Relaxed structures: Pa-3 PtAs2(110) on Pnma SnS(100)

2 cells of PtAs2(110) on 6 of SnS(100), with [1-10] along [001]; the film is strained by +4.4% and −0.9% in the plane and −1.3% along its normal. The learned potential PET-MAD placed the film on the substrate, for up to three pairs of terminations. DFT then relaxed up to 6 Å on each side of the interface, with the rest of the substrate held and the rest of the film rigid, and the same atoms of each slab alone.

The interface (88 As, 44 Pt, 48 S and 48 Sn atoms), relaxed in r2SCAN+rVV10:
228
Lattice="0 8.8518 0 -11.8867 0 0 0 0 57.6" pbc="T T F"
Sn -8.92 3.968 6.869
Sn -4.958 3.968 6.869
Sn -0.996 3.968 6.869
Sn -8.92 8.394 6.869
Sn -4.958 8.394 6.869
Sn -0.996 8.394 6.869
S -10.901 2.235 7.233
S -6.939 2.235 7.233
S -2.977 2.235 7.233
S -10.901 6.661 7.233
S -6.939 6.661 7.233
S -2.977 6.661 7.233
S -8.922 0.009 9.434
S -4.96 0.009 9.434
S -0.997 0.009 9.434
S -8.922 4.435 9.434
S -4.96 4.435 9.434
S -0.997 4.435 9.434
Sn -10.906 1.739 9.782
Sn -6.944 1.739 9.782
Sn -2.982 1.739 9.782
Sn -10.906 6.165 9.782
Sn -6.944 6.165 9.782
Sn -2.982 6.165 9.782
Sn -8.915 2.769 12.48
Sn -4.953 2.769 12.48
Sn -0.991 2.769 12.48
Sn -8.915 7.195 12.48
Sn -4.953 7.195 12.48
Sn -0.991 7.195 12.48
S -10.896 0.069 12.826
S -6.934 0.069 12.826
S -2.972 0.069 12.826
S -10.896 4.495 12.826
S -6.934 4.495 12.826
S -2.972 4.495 12.826
S -8.915 2.282 15.07
S -4.953 2.282 15.07
S -0.991 2.282 15.07
S -8.915 6.708 15.07
S -4.953 6.708 15.07
S -0.991 6.708 15.07
Sn -10.896 0.557 15.417
Sn -6.934 0.557 15.417
Sn -2.972 0.557 15.417
Sn -10.896 4.982 15.417
Sn -6.934 4.982 15.417
Sn -2.972 4.982 15.417
Sn -8.915 3.869 18.062
Sn -4.953 3.869 18.062
Sn -0.991 3.869 18.062
Sn -8.915 8.295 18.062
Sn -4.953 8.295 18.062
Sn -0.991 8.295 18.062
S -10.896 2.144 18.408
S -6.934 2.144 18.408
S -2.972 2.144 18.408
S -10.896 6.569 18.408
S -6.934 6.569 18.408
S -2.972 6.569 18.408
S -8.915 4.356 20.652
S -4.953 4.356 20.652
S -0.991 4.356 20.652
S -8.915 8.782 20.652
S -4.953 8.782 20.652
S -0.991 8.782 20.652
Sn -10.896 1.656 20.998
Sn -6.934 1.656 20.998
Sn -2.972 1.656 20.998
Sn -10.896 6.082 20.998
Sn -6.934 6.082 20.998
Sn -2.972 6.082 20.998
Sn -0.93 2.879 23.373
Sn -4.951 2.772 23.48
Sn -8.96 2.905 23.547
Sn -4.937 7.457 23.555
S -6.913 4.532 23.727
S -10.9 4.565 23.695
Sn -8.831 7.283 24.039
Sn -1.188 7.292 24.027
S -2.972 4.479 24.07
S -6.895 0.201 24.227
S -3.036 0.156 24.235
S -10.901 0.018 24.343
S -4.955 2.404 26.042
S -0.939 2.473 25.966
S -4.965 6.342 26.202
S -8.887 2.731 26.311
Sn -6.983 4.702 26.419
Sn -3.155 4.566 26.646
Sn -10.859 1.132 26.708
S -1.694 6.655 26.736
S -8.341 6.842 26.654
Sn -11.267 5.314 26.765
Sn -6.939 0.831 26.893
Sn -2.778 1.239 27.406
As -4.922 7.916 27.886
As -10.896 7.671 28.048
Pt -2.7 7.692 28.908
As -5.084 2.299 29.036
As -0.487 4.265 29.048
Pt -8.684 7.714 29.019
As -10.935 2.342 29.126
Pt -2.796 3.371 29.052
As -6.484 4.267 29.094
Pt -8.721 3.327 29.222
As -6.378 7.663 29.908
As -9.434 5.513 30.031
As -0.451 7.756 29.962
As -3.451 5.551 30.089
As -3.397 0.024 31.025
As -2.059 2.068 31.031
As -9.358 0.033 31.063
Pt -5.678 1.035 31.077
Pt -11.662 1.067 31.093
As -7.961 2.015 31.067
Pt -11.678 5.519 31.099
Pt -5.717 5.526 31.091
As -8.033 5.501 32.041
As -2.08 5.497 32.072
As -10.984 3.298 32.172
As -5.042 3.281 32.161
Pt -8.688 3.275 33.148
Pt -2.751 3.27 33.146
As -10.983 6.705 33.165
As -5.031 6.696 33.169
Pt -8.694 7.693 33.157
Pt -2.741 7.695 33.154
As -6.403 8.696 33.162
As -0.461 8.713 33.17
As -9.368 1.066 34.236
As -3.425 1.066 34.236
As -6.392 3.272 34.154
As -0.449 3.272 34.154
Pt -11.673 1.06 35.242
Pt -5.73 1.06 35.242
As -9.374 4.472 35.239
As -3.431 4.472 35.239
Pt -11.672 5.489 35.242
Pt -5.728 5.489 35.242
As -8.026 6.502 35.243
As -2.083 6.502 35.243
As -8.037 1.055 36.241
As -2.094 1.055 36.241
As -11.005 7.705 36.331
As -5.061 7.705 36.331
As -11 2.261 37.332
As -5.057 2.261 37.332
Pt -8.702 3.273 37.332
Pt -2.758 3.273 37.332
As -6.405 4.291 37.334
As -0.462 4.291 37.334
Pt -8.699 7.701 37.333
Pt -2.756 7.701 37.333
As -6.392 7.697 38.338
As -0.449 7.697 38.338
As -9.368 5.492 38.42
As -3.425 5.492 38.42
As -9.374 0.046 39.423
As -3.431 0.046 39.423
Pt -11.672 1.063 39.426
Pt -5.728 1.063 39.426
As -8.026 2.076 39.427
As -2.083 2.076 39.427
Pt -11.673 5.486 39.426
Pt -5.73 5.486 39.426
As -8.037 5.481 40.425
As -2.094 5.481 40.425
As -11.005 3.279 40.515
As -5.061 3.279 40.515
Pt -8.699 3.275 41.517
Pt -2.756 3.275 41.517
As -11 6.687 41.516
As -5.057 6.687 41.516
Pt -8.702 7.699 41.516
Pt -2.758 7.699 41.516
As -6.405 8.717 41.519
As -0.462 8.717 41.519
As -6.392 3.272 42.522
As -0.449 3.272 42.522
As -9.368 1.066 42.605
As -3.425 1.066 42.605
Pt -11.673 1.06 43.61
Pt -5.73 1.06 43.61
As -9.374 4.472 43.607
As -3.431 4.472 43.607
Pt -11.672 5.489 43.61
Pt -5.728 5.489 43.61
As -8.026 6.502 43.611
As -2.083 6.502 43.611
As -8.037 1.055 44.609
As -2.094 1.055 44.609
As -11.005 7.705 44.699
As -5.061 7.705 44.699
As -10.989 2.317 45.66
As -5.046 2.317 45.66
Pt -8.702 3.302 45.679
Pt -2.759 3.302 45.679
As -6.407 4.323 45.727
As -0.464 4.323 45.727
Pt -8.709 7.68 45.717
Pt -2.766 7.68 45.717
As -6.407 7.655 46.693
As -0.464 7.655 46.693
As -9.355 5.479 46.891
As -3.412 5.479 46.891
Pt -11.672 1.06 47.677
Pt -5.729 1.06 47.677
As -8.004 2.009 47.655
As -2.061 2.009 47.655
As -9.442 0.069 47.764
As -3.499 0.069 47.764
Pt -11.682 5.49 47.883
Pt -5.739 5.49 47.883
As -7.999 5.392 48.949
As -2.056 5.392 48.949
As -10.952 3.224 48.981
As -5.009 3.224 48.981
Pt -8.748 7.649 49.647
Pt -2.805 7.649 49.647
Pt -8.56 3.086 49.699
Pt -2.617 3.086 49.699
As -6.521 8.755 49.77
As -0.578 8.755 49.77
As -10.958 6.752 49.988
As -5.015 6.752 49.988
As -6.507 2.325 50.755
As -0.564 2.325 50.755

The strained slab of Pa-3 PtAs2(110) alone (88 As and 44 Pt atoms), relaxed in r2SCAN+rVV10:
132
Lattice="0 8.8518 0 -11.8867 0 0 0 0 35.84" pbc="T T F"
As -10.911 8.538 6.545
As -4.968 8.538 6.545
As -6.507 4.169 7.37
As -0.563 4.169 7.37
As -10.922 2.119 7.529
As -4.978 2.119 7.529
Pt -8.708 3.238 7.709
Pt -2.765 3.238 7.709
Pt -8.829 7.837 7.666
Pt -2.885 7.837 7.666
As -9.437 5.51 8.404
As -3.494 5.51 8.404
As -6.441 7.715 8.388
As -0.498 7.715 8.388
Pt -11.675 5.422 9.476
Pt -5.731 5.422 9.476
As -7.967 2.034 9.604
As -2.023 2.034 9.604
As -9.404 0.086 9.675
As -3.461 0.086 9.675
Pt -11.669 1.035 9.652
Pt -5.726 1.035 9.652
As -8.053 5.459 10.455
As -2.11 5.459 10.455
As -11.005 3.276 10.653
As -5.062 3.276 10.653
Pt -8.711 3.271 11.646
Pt -2.768 3.271 11.646
As -11.002 6.628 11.612
As -5.059 6.628 11.612
Pt -8.707 7.649 11.656
Pt -2.764 7.649 11.656
As -6.42 8.65 11.686
As -0.477 8.65 11.686
As -9.386 1.044 12.735
As -3.442 1.044 12.735
As -6.409 3.249 12.652
As -0.466 3.249 12.652
Pt -11.69 1.037 13.74
Pt -5.747 1.037 13.74
As -9.391 4.449 13.737
As -3.448 4.449 13.737
Pt -11.689 5.466 13.74
Pt -5.745 5.466 13.74
As -8.043 6.479 13.741
As -2.1 6.479 13.741
As -8.055 1.032 14.739
As -2.111 1.032 14.739
As -11.022 7.682 14.829
As -5.079 7.682 14.829
As -11.018 2.238 15.83
As -5.074 2.238 15.83
Pt -8.719 3.25 15.83
Pt -2.776 3.25 15.83
As -6.422 4.268 15.833
As -0.479 4.268 15.833
Pt -8.716 7.678 15.831
Pt -2.773 7.678 15.831
As -6.409 7.675 16.836
As -0.466 7.675 16.836
As -9.386 5.469 16.919
As -3.442 5.469 16.919
As -9.391 0.023 17.921
As -3.448 0.023 17.921
Pt -11.689 1.04 17.924
Pt -5.745 1.04 17.924
As -8.043 2.053 17.925
As -2.1 2.053 17.925
Pt -11.69 5.463 17.924
Pt -5.747 5.463 17.924
As -8.055 5.458 18.923
As -2.111 5.458 18.923
As -11.022 3.257 19.013
As -5.079 3.257 19.013
Pt -8.716 3.252 20.015
Pt -2.773 3.252 20.015
As -11.018 6.664 20.014
As -5.074 6.664 20.014
Pt -8.719 7.676 20.014
Pt -2.776 7.676 20.014
As -6.422 8.694 20.017
As -0.479 8.694 20.017
As -6.409 3.249 21.02
As -0.466 3.249 21.02
As -9.386 1.044 21.103
As -3.442 1.044 21.103
Pt -11.69 1.037 22.108
Pt -5.747 1.037 22.108
As -9.391 4.449 22.105
As -3.448 4.449 22.105
Pt -11.689 5.466 22.108
Pt -5.745 5.466 22.108
As -8.043 6.479 22.109
As -2.1 6.479 22.109
As -8.055 1.032 23.108
As -2.111 1.032 23.108
As -11.022 7.682 23.197
As -5.079 7.682 23.197
As -11.006 2.294 24.158
As -5.063 2.294 24.158
Pt -8.719 3.279 24.177
Pt -2.776 3.279 24.177
As -6.424 4.3 24.225
As -0.481 4.3 24.225
Pt -8.726 7.657 24.215
Pt -2.783 7.657 24.215
As -6.424 7.632 25.191
As -0.481 7.632 25.191
As -9.372 5.456 25.389
As -3.429 5.456 25.389
Pt -11.69 1.038 26.175
Pt -5.746 1.038 26.175
As -8.021 1.986 26.153
As -2.078 1.986 26.153
As -9.459 0.046 26.262
As -3.516 0.046 26.262
Pt -11.699 5.467 26.381
Pt -5.756 5.467 26.381
As -8.016 5.369 27.447
As -2.073 5.369 27.447
As -10.969 3.201 27.479
As -5.026 3.201 27.479
Pt -8.765 7.626 28.145
Pt -2.822 7.626 28.145
Pt -8.577 3.063 28.198
Pt -2.634 3.063 28.198
As -6.538 8.732 28.268
As -0.595 8.732 28.268
As -10.975 6.73 28.486
As -5.032 6.73 28.486
As -6.524 2.302 29.253
As -0.581 2.302 29.253
